Relaxed structures from a DFT study of W on Zr's site in ZrO2 (P21/c)

They can include metastable forms and reference structures, such as a clean host or a free molecule. Learned potentials proposed many of the starting structures, and made any amorphous part.

A periodic cell (O96WZr47, charge +2), relaxed in HSE06:
144
Lattice="-4.2653 -10.3944 -5.2491 4.2653 -10.3944 5.2491 -11.1837 5.1972 5.2491" pbc="T T T"
Zr -3.375 -10.202 -3.69
O -4.934 -9.055 -2.742
O -4.462 -11.703 -2.503
O -4.459 -6.524 -2.511
O -2.583 -4.336 -1.891
O -2.602 -14.693 -1.827
O -7.755 -9.489 -1.844
O -2.606 -9.489 -1.848
Zr -6.06 -10.609 -1.514
Zr -6.048 -5.425 -1.521
Zr -3.824 -13.218 -1.09
Zr -8.957 -8.013 -1.109
Zr -3.811 -8.009 -1.093
O -2.073 -17.307 -0.79
O -7.263 -12.085 -0.77
O -2.111 -12.084 -0.783
O -12.404 -6.895 -0.789
O -7.255 -6.894 -0.787
O -2.092 -6.888 -0.806
O -0.215 -9.136 -0.167
O -0.116 -19.524 -0.093
O -5.385 -14.331 -0.117
O -0.233 -14.332 -0.112
O -10.532 -9.115 -0.124
O -5.379 -9.127 -0.114
O -10.591 -3.863 -0.108
O -5.377 -3.931 -0.132
O -0.227 -3.942 -0.114
O -4.931 -11.664 0.137
O -4.922 -6.465 0.119
O -10.075 -6.429 0.104
O -3.049 -13.893 0.783
O -8.199 -8.697 0.788
O -3.035 -8.703 0.774
O -8.199 -3.51 0.764
O -3.035 -3.522 0.759
O -13.174 -3.431 0.839
Zr -1.341 -17.972 1.104
Zr -6.503 -12.78 1.106
Zr -1.354 -12.767 1.109
Zr -11.639 -7.57 1.09
Zr -6.497 -7.576 1.097
Zr -1.342 -7.577 1.094
Zr -6.489 -2.378 1.095
Zr -1.352 -2.38 1.103
W -11.653 -2.349 1.108
Zr -4.25 -15.379 1.517
Zr 0.851 -15.355 1.501
Zr -9.403 -10.17 1.519
Zr -4.249 -10.169 1.53
Zr 0.906 -10.183 1.522
Zr -9.398 -4.973 1.498
Zr -4.254 -4.98 1.524
Zr 0.909 -4.973 1.54
Zr -4.247 0.216 1.52
O -2.533 -16.492 1.835
O -2.555 -11.298 1.847
O -12.846 -6.073 1.827
O -7.711 -6.086 1.827
O -2.548 -6.108 1.836
O -2.548 -0.912 1.849
O -7.717 -11.318 1.874
O -7.714 -0.917 1.853
O -11.045 -3.715 2.361
O -5.817 -14.262 2.508
O -0.66 -14.262 2.493
O -5.834 -9.066 2.51
O -0.656 -9.063 2.487
O -10.959 -9.043 2.507
O -5.835 -3.868 2.499
O -0.666 -3.85 2.511
O -5.822 1.328 2.5
O -5.364 -16.926 2.737
O -0.218 -11.733 2.748
O -10.533 -6.488 2.742
O -5.384 -6.531 2.747
O -0.208 -6.529 2.739
O -10.575 -1.363 2.702
O -5.368 -1.336 2.741
O -10.497 -11.735 2.755
O -5.375 -11.718 2.793
O -8.649 -14.686 3.425
O -3.484 -14.688 3.404
O -8.646 -9.516 3.421
O -3.482 -9.476 3.403
O 1.679 -9.5 3.408
O -8.715 -4.312 3.396
O -3.487 -4.289 3.396
O -8.654 0.887 3.421
Zr -6.944 -15.802 3.713
Zr -12.086 -10.613 3.722
Zr -6.939 -10.584 3.71
Zr -1.783 -10.61 3.725
Zr -12.117 -5.437 3.737
Zr -6.951 -5.415 3.716
Zr -1.785 -5.419 3.719
Zr -6.921 -0.218 3.725
Zr -12.064 -0.198 3.765
Zr -9.843 -13.204 4.125
Zr -4.679 -13.231 4.137
Zr 0.469 -13.222 4.143
Zr -9.849 -8.005 4.149
Zr 0.468 -8.018 4.142
Zr -4.694 -2.823 4.146
Zr -4.686 -8.008 4.151
Zr -9.828 -2.801 4.168
Zr -9.84 2.39 4.161
O -8.064 -12.16 4.548
O -3.022 -12.062 4.481
O 2.168 -12.106 4.456
O -8.145 -6.906 4.459
O -2.992 -6.885 4.472
O -8.145 -1.696 4.466
O -6.235 -9.168 5.132
O -1.101 -9.128 5.122
O -6.277 -3.935 5.12
O -10.917 -11.665 5.373
O -0.658 -11.67 5.364
O -10.958 -6.478 5.375
O -5.821 -6.47 5.37
O -0.644 -6.467 5.362
O -10.943 -1.259 5.363
O -5.814 -1.258 5.369
O -10.964 3.927 5.38
O -5.918 -11.738 5.491
O -9.062 -8.747 6.017
O -3.925 -8.691 6.043
O 1.243 -8.711 6.025
O -9.082 -3.495 6.036
O -3.941 -3.504 6.035
O -9.084 1.718 6.048
Zr -7.38 -7.584 6.35
Zr -2.216 -7.571 6.347
Zr -7.373 -2.381 6.349
Zr -5.11 -10.152 6.799
Zr -5.14 -4.987 6.768
O -8.503 -11.424 7.003
O -8.579 -6.115 7.091
O -3.434 -6.093 7.094
O -8.563 -0.888 7.087
O -6.712 -9.075 7.758
O -6.707 -3.863 7.757
O -6.25 -6.537 7.998
Zr -7.811 -5.422 8.973

A periodic cell (O96WZr47, charge +1, net moment 1 μB), relaxed in HSE06:
144
Lattice="-4.2653 -10.3944 -5.2491 4.2653 -10.3944 5.2491 -11.1837 5.1972 5.2491" pbc="T T T"
Zr -3.375 -10.177 -3.729
O -4.931 -9.055 -2.762
O -4.47 -11.73 -2.519
O -4.477 -6.521 -2.499
O -2.601 -14.692 -1.838
O -7.749 -9.494 -1.84
O -2.607 -9.49 -1.844
O -2.59 -4.265 -1.848
Zr -6.049 -10.61 -1.529
Zr -6.056 -5.42 -1.521
Zr -3.801 -13.213 -1.095
Zr -8.959 -8.015 -1.098
Zr -3.804 -8.01 -1.099
O -2.114 -17.273 -0.78
O -7.249 -12.09 -0.789
O -2.092 -12.095 -0.787
O -12.411 -6.89 -0.782
O -7.256 -6.893 -0.78
O -2.101 -6.883 -0.782
O -0.315 -19.578 -0.187
O -5.372 -14.332 -0.121
O -0.221 -14.331 -0.12
O -10.531 -9.127 -0.121
O -5.369 -9.127 -0.126
O -0.23 -9.126 -0.121
O -10.535 -3.93 -0.124
O -5.365 -3.926 -0.13
O -0.23 -3.92 -0.121
O -4.915 -11.658 0.116
O -10.075 -6.461 0.12
O -4.923 -6.457 0.128
O -3.041 -13.89 0.788
O -8.195 -8.7 0.783
O -3.032 -8.693 0.786
O -13.396 -3.491 0.776
O -8.192 -3.503 0.779
O -3.032 -3.467 0.757
Zr -1.354 -17.967 1.1
Zr -6.487 -12.771 1.097
Zr -1.341 -12.769 1.097
Zr -11.639 -7.573 1.101
Zr -6.492 -7.574 1.104
Zr -1.334 -7.572 1.098
Zr -11.658 -2.379 1.088
Zr -6.492 -2.378 1.099
Zr -1.328 -2.381 1.117
Zr -4.25 -15.371 1.525
Zr 0.895 -15.377 1.524
Zr -9.398 -10.175 1.521
Zr -4.245 -10.171 1.523
Zr 0.902 -10.176 1.519
Zr -9.401 -4.974 1.524
Zr -4.24 -4.968 1.522
Zr 0.901 -4.98 1.53
Zr -4.252 0.218 1.528
O -2.546 -16.493 1.844
O -7.696 -11.297 1.838
O -2.527 -11.283 1.838
O -12.857 -6.092 1.832
O -2.539 -6.088 1.832
O -7.698 -0.906 1.842
O -2.54 -0.9 1.826
O -7.704 -6.106 1.852
O -5.822 -14.259 2.501
O -0.667 -14.248 2.509
O -10.971 -9.067 2.501
O -5.813 -9.06 2.504
O -0.589 -9.062 2.52
O -10.978 -3.861 2.496
O -5.817 -3.862 2.499
O -0.667 -3.857 2.504
O -5.82 1.333 2.504
O -5.37 -16.923 2.741
O -10.521 -11.756 2.737
O -5.36 -11.727 2.743
O -10.523 -6.532 2.746
O -0.216 -6.53 2.749
O -10.522 -1.33 2.743
O -5.362 -1.332 2.742
O -0.19 -11.72 2.751
O -5.363 -6.522 2.755
O -8.639 -14.685 3.396
O -3.488 -14.688 3.407
O -8.639 -9.489 3.413
O -3.472 -9.481 3.403
O 1.803 -9.495 3.446
O -8.64 -4.29 3.406
O -3.478 -4.283 3.395
O -8.638 0.897 3.415
Zr -6.935 -15.811 3.72
Zr -12.08 -10.614 3.718
Zr -6.942 -10.623 3.722
Zr -1.784 -10.614 3.729
Zr -12.089 -5.409 3.719
Zr -6.936 -5.413 3.726
Zr -1.784 -5.417 3.724
Zr -12.083 -0.215 3.724
Zr -6.932 -0.221 3.727
Zr -9.868 -13.238 4.137
Zr -4.695 -13.214 4.148
Zr 0.44 -13.216 4.132
Zr -9.844 -8.014 4.148
Zr -4.69 -8.015 4.15
Zr -9.846 -2.814 4.143
Zr -4.69 -2.813 4.146
Zr 0.473 -8.004 4.167
Zr -9.831 2.373 4.158
O 2.238 -12.027 4.415
O -8.155 -12.103 4.456
O -2.985 -12.088 4.463
O -8.156 -6.869 4.496
O -2.991 -6.886 4.468
O -8.141 -1.701 4.469
O -6.271 -9.126 5.128
O -1.109 -9.131 5.124
O -6.261 -3.93 5.13
O -10.994 3.972 5.313
O -10.964 -11.678 5.368
O -5.819 -11.661 5.369
O -0.642 -11.662 5.365
O -10.943 -6.451 5.382
O -5.809 -6.47 5.395
O -0.646 -6.474 5.365
O -10.954 -1.259 5.37
O -5.807 -1.265 5.368
O -9.086 -8.68 6.044
O -3.928 -8.706 6.029
O 1.208 -8.686 6.038
O -9.084 -3.509 6.038
O -3.928 -3.504 6.029
O -9.095 1.715 6.039
Zr -7.375 -7.597 6.341
Zr -2.227 -7.58 6.348
Zr -7.383 -2.385 6.345
Zr -5.131 -10.181 6.773
Zr -5.131 -4.968 6.773
O -8.584 -11.287 7.086
O -3.453 -6.118 7.098
O -8.582 -0.901 7.085
O -8.539 -6.065 7.17
O -6.686 -9.04 7.751
O -6.749 -3.915 7.767
O -6.326 -6.487 8.051
W -7.831 -5.45 8.956

A periodic cell (O96WZr47, net moment 2 μB), relaxed in HSE06:
144
Lattice="-4.2653 -10.3944 -5.2491 4.2653 -10.3944 5.2491 -11.1837 5.1972 5.2491" pbc="T T T"
Zr -3.379 -10.172 -3.733
O -4.938 -9.057 -2.741
O -4.473 -11.724 -2.529
O -4.477 -6.53 -2.5
O -2.604 -14.692 -1.838
O -7.755 -9.495 -1.831
O -2.608 -9.494 -1.842
O -2.606 -4.306 -1.835
Zr -6.05 -10.612 -1.529
Zr -6.044 -5.41 -1.523
Zr -3.809 -13.211 -1.107
Zr -8.957 -8.013 -1.098
Zr -3.806 -8.014 -1.096
O -2.103 -17.285 -0.786
O -7.252 -12.094 -0.787
O -2.098 -12.095 -0.792
O -12.398 -6.9 -0.794
O -7.253 -6.891 -0.783
O -2.097 -6.901 -0.785
O -0.266 -19.536 -0.122
O -5.376 -14.326 -0.126
O -0.226 -14.327 -0.124
O -10.529 -9.129 -0.121
O -5.376 -9.128 -0.118
O -0.229 -9.13 -0.119
O -10.531 -3.933 -0.124
O -5.371 -3.929 -0.119
O -0.229 -3.925 -0.127
O -4.918 -11.658 0.112
O -10.071 -6.461 0.123
O -4.919 -6.46 0.125
O -3.047 -13.889 0.782
O -8.198 -8.695 0.788
O -3.04 -8.696 0.791
O -13.362 -3.497 0.784
O -8.195 -3.504 0.784
O -3.041 -3.483 0.786
Zr -1.344 -17.974 1.101
Zr -6.491 -12.774 1.097
Zr -1.343 -12.774 1.1
Zr -11.646 -7.574 1.098
Zr -6.491 -7.575 1.101
Zr -1.334 -7.577 1.1
Zr -11.648 -2.379 1.093
Zr -6.489 -2.383 1.099
Zr -1.348 -2.356 1.075
Zr -4.246 -15.373 1.522
Zr 0.897 -15.374 1.527
Zr -9.401 -10.175 1.524
Zr -4.25 -10.174 1.526
Zr 0.906 -10.184 1.542
Zr -9.401 -4.977 1.526
Zr -4.246 -4.972 1.524
Zr 0.895 -4.97 1.525
Zr -4.253 0.22 1.527
O -2.54 -16.484 1.839
O -7.694 -11.291 1.837
O -2.542 -11.292 1.838
O -12.85 -6.09 1.828
O -2.54 -6.091 1.831
O -7.697 -0.904 1.841
O -2.552 -0.894 1.845
O -7.702 -6.105 1.851
O -5.818 -14.258 2.5
O -0.667 -14.253 2.501
O -10.971 -9.064 2.501
O -5.818 -9.06 2.505
O -0.63 -9.066 2.509
O -10.973 -3.863 2.501
O -5.822 -3.864 2.507
O -0.67 -3.857 2.498
O -5.822 1.334 2.504
O -5.363 -16.925 2.744
O -10.518 -11.747 2.743
O -5.364 -11.728 2.744
O -0.213 -11.724 2.749
O -10.521 -6.532 2.75
O -5.365 -6.529 2.747
O -0.212 -6.535 2.746
O -10.515 -1.336 2.746
O -5.366 -1.335 2.749
O -8.637 -14.689 3.402
O -3.486 -14.689 3.409
O -8.639 -9.489 3.415
O -3.483 -9.493 3.409
O 1.72 -9.516 3.447
O -8.638 -4.294 3.411
O -3.489 -4.299 3.411
O -8.642 0.896 3.414
Zr -6.934 -15.812 3.719
Zr -12.082 -10.615 3.721
Zr -6.941 -10.62 3.725
Zr -1.785 -10.618 3.729
Zr -12.089 -5.412 3.721
Zr -6.934 -5.416 3.728
Zr -1.779 -5.417 3.72
Zr -12.084 -0.22 3.724
Zr -6.936 -0.221 3.726
Zr -4.694 -13.215 4.148
Zr 0.482 -13.194 4.148
Zr -9.849 2.387 4.142
Zr -9.864 -13.237 4.153
Zr -9.844 -8.013 4.155
Zr -4.691 -8.016 4.15
Zr 0.478 -8.025 4.155
Zr -9.845 -2.82 4.151
Zr -4.691 -2.818 4.154
O -8.147 -12.099 4.46
O -2.991 -12.092 4.464
O 2.172 -12.076 4.453
O -8.152 -6.874 4.494
O -2.985 -6.898 4.458
O -8.141 -1.703 4.47
O -6.266 -9.129 5.13
O -1.113 -9.131 5.124
O -6.264 -3.934 5.139
O -10.969 3.971 5.301
O -10.957 -11.664 5.371
O -5.811 -11.661 5.37
O -0.661 -11.657 5.374
O -10.948 -6.458 5.383
O -5.804 -6.467 5.372
O -0.651 -6.463 5.367
O -10.954 -1.262 5.372
O -5.809 -1.265 5.373
O -9.084 -8.688 6.045
O -3.93 -8.697 6.035
O 1.204 -8.678 6.05
O -9.08 -3.511 6.043
O -3.933 -3.494 6.038
O -9.094 1.716 6.038
Zr -2.221 -7.577 6.343
Zr -7.371 -7.583 6.356
Zr -7.383 -2.382 6.353
Zr -5.131 -10.178 6.776
Zr -5.136 -4.982 6.779
O -8.578 -11.292 7.085
O -3.429 -6.097 7.08
O -8.581 -0.896 7.084
O -8.557 -6.099 7.165
O -6.701 -9.057 7.752
O -6.743 -3.894 7.776
O -6.237 -6.516 7.99
W -7.788 -5.413 8.937

A periodic cell (O96WZr47, charge +2), relaxed in DD-r2SCAN (20.6% exact exchange):
144
Lattice="-4.2734 -10.3983 -5.2344 4.2734 -10.3983 5.2344 -11.1317 5.1992 5.2344" pbc="T T T"
Zr -3.379 -10.209 -3.681
O -4.938 -9.055 -2.728
O -4.452 -11.709 -2.501
O -4.45 -6.528 -2.509
O -2.596 -4.355 -1.868
O -2.62 -14.722 -1.801
O -7.758 -9.515 -1.817
O -2.621 -9.513 -1.823
Zr -6.047 -10.607 -1.509
Zr -6.036 -5.42 -1.516
Zr -3.818 -13.215 -1.086
Zr -8.938 -8.009 -1.105
Zr -3.806 -8.006 -1.089
O -2.052 -17.337 -0.809
O -7.229 -12.111 -0.786
O -2.09 -12.111 -0.802
O -12.354 -6.923 -0.809
O -7.22 -6.92 -0.804
O -2.075 -6.911 -0.82
O -0.223 -9.14 -0.159
O -0.124 -19.528 -0.086
O -5.377 -14.337 -0.109
O -0.24 -14.339 -0.105
O -10.511 -9.12 -0.117
O -5.372 -9.131 -0.107
O -10.576 -3.861 -0.095
O -5.37 -3.933 -0.125
O -0.235 -3.945 -0.107
O -4.909 -11.665 0.132
O -4.901 -6.464 0.114
O -10.04 -6.426 0.098
O -3.055 -13.873 0.803
O -8.191 -8.675 0.808
O -3.041 -8.682 0.794
O -8.192 -3.485 0.785
O -3.04 -3.499 0.777
O -13.146 -3.411 0.857
Zr -1.332 -17.982 1.102
Zr -6.478 -12.789 1.105
Zr -1.344 -12.776 1.106
Zr -11.601 -7.577 1.088
Zr -6.473 -7.583 1.096
Zr -1.332 -7.584 1.092
W -11.613 -2.354 1.107
Zr -6.465 -2.384 1.092
Zr -1.342 -2.385 1.101
Zr -4.234 -15.389 1.514
Zr 0.856 -15.366 1.499
Zr -9.373 -10.178 1.516
Zr -4.234 -10.178 1.527
Zr 0.907 -10.191 1.518
Zr -9.367 -4.979 1.497
Zr -4.237 -4.986 1.521
Zr 0.91 -4.979 1.536
Zr -4.232 0.212 1.517
O -2.502 -16.472 1.81
O -2.522 -11.277 1.821
O -7.666 -6.063 1.803
O -2.517 -6.086 1.813
O -12.782 -6.047 1.8
O -7.668 -0.892 1.827
O -2.517 -0.888 1.824
O -7.673 -11.301 1.852
O -11.016 -3.715 2.367
O -5.8 -14.263 2.511
O -0.655 -14.265 2.493
O -5.816 -9.066 2.51
O -0.652 -9.064 2.488
O -10.927 -9.045 2.506
O -5.817 -3.866 2.499
O -0.662 -3.849 2.511
O -5.805 1.332 2.499
O -5.331 -16.933 2.725
O -10.451 -11.742 2.741
O -0.199 -11.739 2.734
O -10.485 -6.494 2.728
O -5.351 -6.534 2.734
O -0.19 -6.533 2.726
O -10.53 -1.368 2.685
O -5.335 -1.337 2.728
O -5.342 -11.723 2.78
O -8.629 -14.713 3.438
O -3.48 -14.716 3.419
O -8.628 -9.543 3.433
O -3.477 -9.503 3.416
O 1.669 -9.526 3.42
O -8.695 -4.337 3.408
O -3.481 -4.312 3.408
O -8.638 0.859 3.434
Zr -6.91 -15.802 3.705
Zr -12.036 -10.61 3.712
Zr -6.906 -10.584 3.704
Zr -1.762 -10.607 3.714
Zr -12.064 -5.431 3.725
Zr -6.917 -5.41 3.707
Zr -1.764 -5.415 3.71
Zr -6.887 -0.212 3.716
Zr -12.015 -0.194 3.753
Zr -9.801 -13.202 4.115
Zr -4.654 -13.228 4.129
Zr 0.482 -13.22 4.132
Zr -9.807 -8.003 4.137
Zr -4.659 -8.004 4.14
Zr 0.481 -8.015 4.132
Zr -4.667 -2.817 4.136
Zr -9.798 2.396 4.149
Zr -9.786 -2.797 4.156
O -2.98 -12.089 4.448
O 2.197 -12.132 4.424
O -8.087 -6.932 4.426
O -2.95 -6.909 4.441
O -8.086 -1.722 4.432
O -8.012 -12.182 4.523
O -6.206 -9.172 5.124
O -1.086 -9.132 5.115
O -6.247 -3.938 5.113
O -0.627 -11.671 5.343
O -5.777 -6.468 5.35
O -0.614 -6.465 5.342
O -10.884 -1.256 5.341
O -5.77 -1.255 5.348
O -10.858 -11.666 5.353
O -10.898 -6.477 5.354
O -10.904 3.933 5.36
O -5.874 -11.741 5.468
O -9.028 -8.729 6.019
O -3.91 -8.668 6.049
O 1.244 -8.689 6.029
O -9.051 -3.471 6.04
O -3.924 -3.481 6.04
O -9.053 1.745 6.053
Zr -7.332 -7.591 6.332
Zr -2.184 -7.577 6.33
Zr -7.327 -2.386 6.332
Zr -5.072 -10.161 6.779
Zr -5.102 -4.992 6.75
O -8.439 -11.41 6.967
O -8.494 -0.862 7.046
O -8.51 -6.092 7.052
O -3.38 -6.069 7.056
O -6.672 -9.077 7.741
O -6.666 -3.862 7.742
O -6.194 -6.541 7.971
Zr -7.753 -5.418 8.95

A periodic cell (O96WZr47, charge +1, net moment 1 μB), relaxed in DD-r2SCAN (20.6% exact exchange):
144
Lattice="-4.2734 -10.3983 -5.2344 4.2734 -10.3983 5.2344 -11.1317 5.1992 5.2344" pbc="T T T"
Zr -3.383 -10.187 -3.719
O -4.937 -9.058 -2.746
O -4.461 -11.738 -2.516
O -4.467 -6.527 -2.497
O -2.619 -14.723 -1.812
O -7.752 -9.522 -1.814
O -2.626 -9.519 -1.817
O -2.605 -4.289 -1.823
Zr -6.037 -10.611 -1.523
Zr -6.044 -5.418 -1.515
Zr -3.797 -13.215 -1.091
Zr -8.94 -8.015 -1.094
Zr -3.8 -8.009 -1.095
O -2.095 -17.304 -0.797
O -7.216 -12.119 -0.804
O -2.073 -12.125 -0.805
O -12.363 -6.918 -0.799
O -7.222 -6.921 -0.798
O -2.083 -6.911 -0.799
O -0.324 -19.591 -0.178
O -5.366 -14.34 -0.113
O -0.23 -14.339 -0.113
O -10.511 -9.134 -0.113
O -5.363 -9.134 -0.118
O -0.239 -9.133 -0.113
O -10.515 -3.935 -0.116
O -5.357 -3.93 -0.122
O -0.239 -3.925 -0.115
O -4.894 -11.662 0.111
O -10.04 -6.463 0.115
O -4.902 -6.459 0.123
O -3.047 -13.873 0.807
O -8.187 -8.682 0.802
O -3.039 -8.675 0.806
O -13.374 -3.469 0.795
O -8.184 -3.483 0.798
O -3.035 -3.45 0.773
Zr -1.345 -17.981 1.098
Zr -6.464 -12.782 1.095
Zr -1.333 -12.781 1.096
Zr -11.603 -7.582 1.099
Zr -6.469 -7.584 1.102
Zr -1.326 -7.582 1.097
Zr -11.621 -2.387 1.086
Zr -6.469 -2.386 1.097
Zr -1.32 -2.387 1.115
Zr -4.234 -15.384 1.522
Zr 0.895 -15.389 1.52
Zr -9.369 -10.186 1.518
Zr -4.23 -10.181 1.521
Zr 0.902 -10.186 1.516
Zr -9.372 -4.983 1.521
Zr -4.225 -4.977 1.519
Zr 0.901 -4.988 1.526
Zr -4.236 0.211 1.526
O -2.515 -16.478 1.82
O -7.652 -11.28 1.815
O -2.496 -11.265 1.813
O -12.797 -6.071 1.807
O -7.659 -6.087 1.828
O -2.509 -6.069 1.809
O -7.653 -0.884 1.817
O -2.511 -0.88 1.805
O -5.804 -14.264 2.501
O -0.663 -14.252 2.509
O -10.939 -9.069 2.502
O -5.797 -9.063 2.504
O -0.586 -9.067 2.521
O -10.947 -3.861 2.497
O -5.8 -3.863 2.499
O -0.665 -3.858 2.504
O -5.803 1.334 2.505
O -5.337 -16.933 2.729
O -10.475 -11.764 2.725
O -5.328 -11.735 2.731
O -0.172 -11.727 2.74
O -10.477 -6.537 2.733
O -5.331 -6.528 2.742
O -0.198 -6.536 2.736
O -10.476 -1.334 2.73
O -5.331 -1.336 2.73
O -8.621 -14.717 3.41
O -3.483 -14.719 3.419
O -8.62 -9.517 3.425
O -3.468 -9.51 3.416
O -8.621 -4.316 3.417
O -3.473 -4.309 3.407
O -8.62 0.871 3.428
O 1.801 -9.516 3.454
Zr -6.9 -15.813 3.711
Zr -12.031 -10.614 3.709
Zr -6.908 -10.623 3.713
Zr -1.764 -10.614 3.72
Zr -12.041 -5.407 3.71
Zr -6.902 -5.411 3.716
Zr -1.764 -5.415 3.715
Zr -12.033 -0.212 3.715
Zr -6.898 -0.218 3.718
Zr -9.826 -13.239 4.127
Zr -4.668 -13.215 4.138
Zr 0.454 -13.217 4.123
Zr -9.804 -8.013 4.137
Zr -4.664 -8.014 4.14
Zr -9.805 -2.812 4.133
Zr -4.663 -2.811 4.136
Zr -9.79 2.378 4.147
Zr 0.485 -8.003 4.156
O -8.1 -12.131 4.426
O -2.943 -12.118 4.431
O 2.262 -12.052 4.387
O -2.95 -6.914 4.437
O -8.085 -1.727 4.438
O -8.101 -6.894 4.466
O -6.242 -9.134 5.121
O -1.094 -9.138 5.117
O -6.232 -3.935 5.124
O -10.906 -11.681 5.348
O -5.776 -11.665 5.349
O -0.614 -11.665 5.345
O -0.618 -6.475 5.345
O -5.764 -1.265 5.348
O -10.937 3.974 5.293
O -10.885 -6.453 5.361
O -5.767 -6.472 5.376
O -10.896 -1.26 5.351
O -9.056 -8.662 6.047
O -3.912 -8.687 6.035
O 1.211 -8.669 6.041
O -9.052 -3.49 6.041
O -3.913 -3.483 6.035
O -9.066 1.739 6.044
Zr -7.331 -7.606 6.326
Zr -2.196 -7.59 6.331
Zr -7.337 -2.393 6.329
Zr -5.094 -10.192 6.755
Zr -5.094 -4.977 6.756
O -8.516 -11.269 7.047
O -8.514 -0.879 7.046
O -8.477 -6.052 7.136
O -3.4 -6.098 7.059
O -6.647 -9.043 7.737
O -6.711 -3.918 7.753
O -6.274 -6.491 8.023
W -7.774 -5.451 8.929

A periodic cell (O96WZr47, net moment 2 μB), relaxed in DD-r2SCAN (20.6% exact exchange):
144
Lattice="-4.2734 -10.3983 -5.2344 4.2734 -10.3983 5.2344 -11.1317 5.1992 5.2344" pbc="T T T"
Zr -3.386 -10.182 -3.724
O -4.942 -9.06 -2.729
O -4.464 -11.732 -2.526
O -4.467 -6.536 -2.499
O -2.623 -14.722 -1.811
O -7.758 -9.522 -1.805
O -2.626 -9.522 -1.815
O -2.623 -4.331 -1.809
Zr -6.038 -10.611 -1.523
Zr -6.032 -5.408 -1.519
Zr -3.804 -13.211 -1.103
Zr -8.938 -8.012 -1.094
Zr -3.801 -8.012 -1.093
O -2.084 -17.315 -0.803
O -7.218 -12.122 -0.803
O -2.078 -12.125 -0.81
O -12.349 -6.927 -0.811
O -7.218 -6.918 -0.801
O -2.077 -6.928 -0.803
O -0.271 -19.547 -0.119
O -5.37 -14.334 -0.118
O -0.234 -14.334 -0.116
O -10.508 -9.135 -0.114
O -5.369 -9.134 -0.112
O -0.236 -9.136 -0.111
O -10.51 -3.936 -0.116
O -5.365 -3.933 -0.112
O -0.236 -3.929 -0.12
O -4.897 -11.66 0.107
O -10.036 -6.461 0.117
O -4.898 -6.461 0.119
O -3.054 -13.87 0.801
O -8.189 -8.675 0.806
O -3.047 -8.675 0.81
O -13.34 -3.472 0.804
O -8.187 -3.482 0.802
O -3.047 -3.463 0.804
Zr -1.335 -17.987 1.097
Zr -6.468 -12.784 1.095
Zr -1.334 -12.784 1.098
Zr -11.607 -7.582 1.096
Zr -6.468 -7.583 1.098
Zr -1.326 -7.585 1.098
Zr -11.61 -2.385 1.091
Zr -6.466 -2.389 1.096
Zr -1.339 -2.362 1.074
Zr -4.23 -15.384 1.519
Zr 0.898 -15.386 1.523
Zr -9.371 -10.183 1.521
Zr -4.234 -10.183 1.522
Zr 0.907 -10.192 1.54
Zr -9.371 -4.984 1.523
Zr -4.23 -4.98 1.521
Zr 0.896 -4.978 1.522
Zr -4.237 0.215 1.523
O -2.509 -16.467 1.813
O -7.649 -11.271 1.813
O -2.511 -11.271 1.812
O -12.789 -6.067 1.802
O -7.657 -6.085 1.826
O -2.509 -6.07 1.806
O -7.651 -0.88 1.815
O -2.522 -0.873 1.822
O -5.8 -14.262 2.5
O -0.663 -14.256 2.501
O -10.938 -9.065 2.501
O -5.801 -9.061 2.505
O -0.628 -9.069 2.51
O -10.94 -3.863 2.501
O -5.803 -3.864 2.506
O -0.667 -3.857 2.498
O -5.804 1.336 2.504
O -5.33 -16.934 2.731
O -10.47 -11.752 2.731
O -5.331 -11.735 2.731
O -0.196 -11.732 2.736
O -10.473 -6.536 2.736
O -5.332 -6.534 2.735
O -0.194 -6.541 2.733
O -10.468 -1.339 2.732
O -5.333 -1.338 2.736
O -8.616 -14.718 3.415
O -3.481 -14.719 3.421
O -8.619 -9.515 3.425
O -3.479 -9.521 3.422
O -8.618 -4.318 3.421
O -3.484 -4.324 3.423
O -8.623 0.872 3.426
O 1.712 -9.536 3.454
Zr -6.899 -15.813 3.71
Zr -12.033 -10.614 3.712
Zr -6.906 -10.618 3.715
Zr -1.765 -10.616 3.719
Zr -12.04 -5.409 3.712
Zr -6.899 -5.413 3.718
Zr -1.759 -5.414 3.71
Zr -12.034 -0.215 3.715
Zr -6.902 -0.216 3.717
Zr -9.821 -13.235 4.141
Zr -4.666 -13.215 4.137
Zr 0.493 -13.195 4.137
Zr -9.803 -8.011 4.144
Zr -4.664 -8.013 4.14
Zr 0.491 -8.023 4.144
Zr -9.803 -2.817 4.14
Zr -4.664 -2.814 4.142
Zr -9.806 2.392 4.132
O -8.091 -12.125 4.428
O -2.949 -12.121 4.431
O 2.195 -12.101 4.424
O -2.943 -6.924 4.426
O -8.084 -1.727 4.438
O -8.097 -6.898 4.464
O -6.237 -9.135 5.122
O -1.098 -9.137 5.117
O -6.234 -3.937 5.13
O -5.766 -11.663 5.349
O -0.622 -6.464 5.346
O -10.913 3.974 5.284
O -10.899 -11.666 5.351
O -0.633 -11.66 5.354
O -10.89 -6.458 5.362
O -5.762 -6.467 5.353
O -10.895 -1.261 5.352
O -5.765 -1.264 5.352
O -9.052 -8.669 6.048
O -3.914 -8.676 6.04
O -9.047 -3.492 6.045
O -3.917 -3.471 6.043
O -9.064 1.742 6.043
O 1.207 -8.66 6.053
Zr -7.326 -7.591 6.34
Zr -2.19 -7.585 6.327
Zr -7.336 -2.389 6.336
Zr -5.093 -10.188 6.757
Zr -5.097 -4.988 6.761
O -8.51 -11.272 7.046
O -3.376 -6.075 7.041
O -8.513 -0.873 7.044
O -8.494 -6.084 7.131
O -6.661 -9.059 7.738
O -6.699 -3.89 7.76
O -6.185 -6.521 7.965
W -7.732 -5.414 8.914
